Relaxed structures: AgCu2BiF8

One point defect at a time was put into AgCu2BiF8: F vacancy; Ag-on-Cu antisite; Ag interstitial. The perfect cell has 24 atoms. Its lattice was held, and the atoms relaxed.

AgCu2BiF8 (I422), spin-polarized, relaxed in r2SCAN:
{"group": "I422", "cell": {"a": 5.547, "c": 10.474}, "sites": [["Ag", "2a", 0, 0, 0], ["Bi", "2b", 0, 0, 0.5], ["Cu", "4d", 0, 0.5, 0.25], ["F", "16k", 0.1623, 0.3146, 0.6249]]}

AgCu2BiF8 (I422), spin-polarized, relaxed in PBEsol:
{"group": "I422", "cell": {"a": 5.536, "c": 10.443}, "sites": [["Ag", "2a", 0, 0, 0], ["Bi", "2b", 0, 0, 0.5], ["Cu", "4d", 0, 0.5, 0.25], ["F", "16k", 0.1641, 0.3157, 0.6241]]}

AgCu2BiF8 (I422), spin-polarized, relaxed in r2SCAN+D3(BJ):
{"group": "I422", "cell": {"a": 5.518, "c": 10.46}, "sites": [["Ag", "2a", 0, 0, 0], ["Bi", "2b", 0, 0, 0.5], ["Cu", "4d", 0, 0.5, 0.25], ["F", "16k", 0.164, 0.3144, 0.6252]]}

A neutral F vacancy in AgCu2BiF8 (I422), 24-atom cell, spin-polarized, relaxed in r2SCAN:
23
Lattice="-2.7735 2.7735 -5.2368 2.7735 -2.7735 -5.2368 -5.547 -5.547 0" pbc="T T T"
F -3.603 -4.527 -9.263
F -1.899 -1.039 -9.196
Cu -5.539 -2.775 -7.78
Cu -0.027 -2.743 -7.831
F -0.988 -3.808 -6.583
F -1.7 -0.858 -6.558
F -4.539 -1.762 -6.506
F -3.89 -4.688 -6.41
F -6.458 -3.777 -6.449
F 0.811 -1.791 -6.374
Bi -0.048 -0.051 -5.252
Ag -2.763 -8.275 -5.207
Ag -2.892 -2.86 -5.128
F -0.977 -1.799 -3.972
F -3.759 -0.821 -4.018
F -1.788 -4.675 -3.924
F -3.864 -6.408 -3.837
F -1.672 0.987 -3.77
Cu -5.419 -2.723 -2.744
Cu -0.024 -2.775 -2.645
F -4.305 -3.773 -1.673
F -1.042 -1.844 -1.33
Bi -2.768 -2.758 -0.061

A neutral F vacancy in AgCu2BiF8 (I422), 24-atom cell, spin-polarized, relaxed in PBEsol:
23
Lattice="-2.7681 2.7681 -5.2216 2.7681 -2.7681 -5.2216 -5.5362 -5.5362 0" pbc="T T T"
Ag -5.519 -5.508 -10.416
F -3.635 -4.504 -9.197
F -1.867 -1.035 -9.192
Cu -2.667 -5.383 -7.867
Cu -5.54 -2.763 -7.77
Cu 0.001 -2.763 -7.821
F -0.977 -3.808 -6.552
F -4.55 -1.774 -6.463
F -1.71 -0.903 -6.544
F -3.851 -4.643 -6.37
F -6.462 -3.776 -6.436
F 0.86 -1.789 -6.389
Bi -0.066 -0.082 -5.253
Ag -2.866 -2.837 -5.138
F -0.98 -1.798 -3.982
F -3.773 -0.879 -3.981
F -3.867 -6.386 -3.858
F -1.788 -4.636 -3.923
F -1.633 0.957 -3.801
Cu -0.024 -2.784 -2.647
F -4.323 -3.72 -1.639
F -1.042 -1.854 -1.321
Bi -2.761 -2.747 -0.054

A neutral F vacancy in AgCu2BiF8 (I422), 24-atom cell, spin-polarized, relaxed in r2SCAN+D3(BJ):
23
Lattice="-2.7589 2.7589 -5.23 2.7589 -2.7589 -5.23 -5.5178 -5.5178 0" pbc="T T T"
F -3.582 -4.504 -9.265
F -1.886 -1.039 -9.175
Cu -5.501 -2.766 -7.767
Cu -0.036 -2.719 -7.816
F -1.007 -3.784 -6.58
F -4.492 -1.743 -6.512
F -1.69 -0.85 -6.541
F -3.868 -4.671 -6.421
F -6.421 -3.751 -6.428
F 0.805 -1.787 -6.352
Ag -2.749 -8.226 -5.199
Bi -0.042 -0.044 -5.233
Ag -2.907 -2.857 -5.096
F -0.982 -1.792 -3.964
F -3.735 -0.81 -4.02
F -1.783 -4.654 -3.928
F -3.844 -6.396 -3.816
F -1.657 0.999 -3.747
Cu -5.379 -2.729 -2.77
Cu -0.023 -2.755 -2.636
F -4.272 -3.772 -1.693
F -1.035 -1.811 -1.331
Bi -2.756 -2.736 -0.07

A neutral Ag-on-Cu antisite in AgCu2BiF8 (I422), 24-atom cell, spin-polarized, relaxed in r2SCAN:
{"group": "C222", "cell": {"a": 7.845, "b": 10.474, "c": 7.845}, "sites": [["Ag", "2c", 0, 0.5, 0.5], ["Ag", "4k", 0.25, 0.25, 0.7489], ["Bi", "4k", 0.25, 0.25, 0.2426], ["Cu", "2a", 0, 0, 0], ["Cu", "2b", 0, 0.5, 0], ["Cu", "2d", 0, 0, 0.5], ["F", "8l", 0.0035, 0.365, 0.3047], ["F", "8l", 0.0116, 0.124, 0.1735], ["F", "8l", 0.1753, 0.1245, 0.4842], ["F", "8l", 0.1763, 0.3762, 0.008]]}

A neutral Ag-on-Cu antisite in AgCu2BiF8 (I422), 24-atom cell, spin-polarized, relaxed in PBEsol:
{"group": "C222", "cell": {"a": 7.829, "b": 10.443, "c": 7.829}, "sites": [["Ag", "2c", 0, 0.5, 0.5], ["Ag", "4k", 0.25, 0.25, 0.749], ["Bi", "4k", 0.25, 0.25, 0.2431], ["Cu", "2a", 0, 0, 0], ["Cu", "2b", 0, 0.5, 0], ["Cu", "2d", 0, 0, 0.5], ["F", "8l", 0.0011, 0.363, 0.3052], ["F", "8l", 0.0105, 0.1245, 0.1737], ["F", "8l", 0.1756, 0.1251, 0.4855], ["F", "8l", 0.1766, 0.3756, 0.0072]]}

A neutral Ag-on-Cu antisite in AgCu2BiF8 (I422), 24-atom cell, spin-polarized, relaxed in r2SCAN+D3(BJ):
{"group": "C222", "cell": {"a": 7.803, "b": 10.46, "c": 7.803}, "sites": [["Ag", "2c", 0, 0.5, 0.5], ["Ag", "4k", 0.25, 0.25, 0.7489], ["Bi", "4k", 0.25, 0.25, 0.2426], ["Cu", "2a", 0, 0, 0], ["Cu", "2b", 0, 0.5, 0], ["Cu", "2d", 0, 0, 0.5], ["F", "8l", 0.0029, 0.3654, 0.3033], ["F", "8l", 0.0107, 0.1238, 0.1745], ["F", "8l", 0.176, 0.1244, 0.4851], ["F", "8l", 0.1775, 0.3765, 0.0074]]}

A neutral Ag interstitial in AgCu2BiF8 (I422), 24-atom cell, spin-polarized, relaxed in r2SCAN:
25
Lattice="-2.7735 2.7735 -5.2368 2.7735 -2.7735 -5.2368 -5.547 -5.547 0" pbc="T T T"
Ag 0 0 -10.447
F -3.638 -4.551 -9.212
F -1.909 -0.996 -9.212
Ag -2.774 -2.774 -7.587
F -6.543 -3.852 -6.57
F 0.996 -1.695 -6.57
F -3.782 -4.659 -6.518
F -0.845 -3.779 -6.549
F -4.702 -1.768 -6.549
F -1.765 -0.888 -6.518
Bi 0 0 -5.283
Ag -2.774 -2.774 -4.875
F -1.795 -4.717 -3.992
F -3.753 -0.83 -3.992
F -3.906 -6.545 -3.948
F -4.597 -3.925 -3.913
F -0.95 -1.622 -3.913
F -1.641 0.998 -3.948
Cu -2.936 -5.534 -2.655
Cu -2.612 -0.013 -2.655
Cu -5.654 -2.949 -2.637
Cu 0.107 -2.598 -2.637
F -4.482 -3.722 -1.319
F -1.065 -1.825 -1.319
Bi -2.774 -2.774 -0.127

A neutral Ag interstitial in AgCu2BiF8 (I422), 24-atom cell, spin-polarized, relaxed in PBEsol:
25
Lattice="-2.7681 2.7681 -5.2216 2.7681 -2.7681 -5.2216 -5.5362 -5.5362 0" pbc="T T T"
Ag 0 0 -10.438
F -3.659 -4.54 -9.19
F -1.877 -0.996 -9.19
Ag -2.768 -2.768 -7.575
F -3.782 -4.644 -6.492
F -6.522 -3.839 -6.54
F -0.848 -3.769 -6.52
F -4.688 -1.767 -6.52
F 0.986 -1.697 -6.54
F -1.754 -0.892 -6.492
Bi 0 0 -5.253
Ag -2.768 -2.768 -4.88
F -1.788 -4.684 -3.982
F -3.748 -0.852 -3.982
F -3.872 -6.531 -3.947
F -4.592 -3.888 -3.913
F -0.944 -1.648 -3.913
F -1.664 0.995 -3.947
Cu -2.897 -5.544 -2.645
Cu -5.621 -2.904 -2.628
Cu 0.085 -2.632 -2.628
Cu -2.639 0.008 -2.645
F -4.485 -3.709 -1.307
F -1.051 -1.827 -1.307
Bi -2.768 -2.768 -0.117

A neutral Ag interstitial in AgCu2BiF8 (I422), 24-atom cell, spin-polarized, relaxed in r2SCAN+D3(BJ):
25
Lattice="-2.7589 2.7589 -5.23 2.7589 -2.7589 -5.23 -5.5178 -5.5178 0" pbc="T T T"
Ag 0 0 -10.43
F -3.624 -4.532 -9.202
F -1.894 -0.986 -9.202
Ag -2.759 -2.759 -7.597
F -6.516 -3.831 -6.559
F 0.998 -1.687 -6.559
F -3.761 -4.631 -6.507
F -0.848 -3.76 -6.54
F -4.669 -1.758 -6.54
F -1.757 -0.887 -6.507
Bi 0 0 -5.274
Ag -2.759 -2.759 -4.893
F -1.791 -4.687 -3.991
F -3.727 -0.83 -3.991
F -3.892 -6.522 -3.933
F -4.559 -3.909 -3.902
F -0.958 -1.609 -3.902
F -1.626 1.005 -3.933
Cu -2.928 -5.497 -2.65
Cu -5.629 -2.942 -2.632
Cu 0.111 -2.576 -2.632
Cu -2.59 -0.021 -2.65
F -4.458 -3.715 -1.318
F -1.06 -1.803 -1.318
Bi -2.759 -2.759 -0.126
